Relaxed crystal structures

Na2Cu2TeO6 (C2/m), relaxed in PBE:
{"group": "C2/m", "cell": {"a": 5.943, "b": 8.743, "c": 6.077, "beta": 115.09}, "sites": [["Na", "4g", 0, 0.1873, 0], ["Cu", "4h", 0, 0.3352, 0.5], ["Te", "2c", 0, 0, 0.5], ["O", "4i", 0.246, 0, 0.3467], ["O", "8j", 0.1828, 0.1647, 0.7175]]}

Na2MnTeO6 (P-31c), relaxed in PBE:
{"group": "P-31c", "cell": {"a": 5.178, "c": 10.711}, "sites": [["Na", "4f", "1/3", "2/3", 0.5389], ["Mn", "2c", "1/3", "2/3", 0.25], ["Te", "2a", 0, 0, 0.25], ["O", "12i", 0.2859, 0.341, 0.1482]]}

Cr2TeO6 (P42/mnm), relaxed in PBE:
{"group": "P4_2/mnm", "cell": {"a": 4.606, "c": 9.083}, "sites": [["Te", "2a", 0, 0, 0], ["Cr", "4e", 0, 0, 0.3352], ["O", "4f", 0.3042, 0.3042, 0], ["O", "8j", 0.3065, 0.3065, 0.3331]]}

Mn(TeO3)2 (P21/c), relaxed in PBE:
{"group": "P2_1/n", "cell": {"a": 5.292, "b": 7.014, "c": 7.459, "beta": 88.95}, "sites": [["Mn", "2b", 0.5, 0, 0], ["Te", "4e", 0.9814, -0.1572, 0.2126], ["O", "4e", 0.4419, 0.0802, 0.241], ["O", "4e", 0.8011, 0.1489, -0.0005], ["O", "4e", 0.816, 0.2829, 0.4166]]}

NiMnTeO6 (P312), relaxed in PBE:
{"group": "P312", "cell": {"a": 5.011, "c": 4.453}, "sites": [["Ni", "1a", 0, 0, 0], ["Mn", "1d", "1/3", "2/3", 0.5], ["Te", "1f", "2/3", "1/3", 0.5], ["O", "6l", 0.3494, -0.0077, 0.2638]]}

LiMn(TeO3)2 (P21/c), relaxed in PBE:
{"group": "P2_1/n", "cell": {"a": 5.698, "b": 5.973, "c": 7.528, "beta": 87.13}, "sites": [["Mn", "2b", 0.5, 0, 0], ["Li", "2c", 0, 0.5, 0], ["Te", "4e", 0.9992, -0.0025, 0.235], ["O", "4e", 0.334, 0.0596, 0.2261], ["O", "4e", 0.8798, 0.1881, 0.0525], ["O", "4e", 0.8991, 0.2117, 0.4226]]}

Mn2TeO6 (P42/mnm), relaxed in PBE:
{"group": "P4_2/mnm", "cell": {"a": 4.624, "c": 9.159}, "sites": [["Mn", "4e", 0, 0, 0.3324], ["Te", "2a", 0, 0, 0], ["O", "4f", 0.3199, 0.3199, 0], ["O", "8j", 0.3018, 0.3018, 0.3229]]}

Mn2TeO6 (P31m), relaxed in PBE:
{"group": "P31m", "cell": {"a": 4.988, "c": 4.812}, "sites": [["Te", "1a", 0, 0, 0.035], ["Mn", "2b", "1/3", "2/3", 0.4874], ["O", "3c", 0.3394, 0, 0.2504], ["O", "3c", 0.6093, 0, 0.6874]]}

Mn2TeO6 (P-31m), relaxed in PBE:
{"group": "P-31m", "cell": {"a": 4.953, "c": 4.627}, "sites": [["Te", "1a", 0, 0, 0], ["Mn", "2d", "1/3", "2/3", 0.5], ["O", "6k", 0.3613, 0, 0.2742]]}

Na2MnTeO6 (P21/c), relaxed in PBE:
{"group": "P2_1/n", "cell": {"a": 5.327, "b": 5.368, "c": 7.56, "beta": 90.14}, "sites": [["Mn", "2b", 0.5, 0, 0], ["Te", "2c", 0, 0.5, 0], ["Na", "4e", 0.9919, 0.038, 0.2508], ["O", "4e", 0.0825, 0.4827, 0.2521], ["O", "4e", 0.7043, 0.2896, 0.0423], ["O", "4e", 0.7078, 0.294, 0.4578]]}

Li2MnTeO6 (R3), relaxed in PBE:
{"group": "R3", "cell": {"a": 5.048, "c": 13.24}, "sites": [["Mn", "3a", 0, 0, 0], ["Te", "3a", 0, 0, 0.4995], ["Li", "3a", 0, 0, 0.2834], ["Li", "3a", 0, 0, 0.7879], ["O", "9b", 0.0449, 0.3402, 0.0735], ["O", "9b", 0.6509, 0.9538, 0.5746]]}

Li2MnTeO6 (Pnn2), relaxed in PBE:
{"group": "Pnn2", "cell": {"a": 5.057, "b": 4.894, "c": 8.31}, "sites": [["Te", "2a", 0, 0, 0], ["Mn", "2b", 0, 0.5, 0.6887], ["Li", "2a", 0, 0, 0.4025], ["Li", "2b", 0, 0.5, 0.2828], ["O", "4c", 0.3291, 0.2036, 0.019], ["O", "4c", 0.8183, 0.2001, 0.1766], ["O", "4c", 0.8452, 0.2518, 0.8447]]}

BiCrTeO6 (P-31c), relaxed in PBE:
{"group": "P-31c", "cell": {"a": 5.23, "c": 10.062}, "sites": [["Bi", "2b", 0, 0, 0], ["Cr", "2c", "1/3", "2/3", 0.25], ["Te", "2d", "2/3", "1/3", 0.25], ["O", "12i", 0.3709, 0.0019, 0.1424]]}
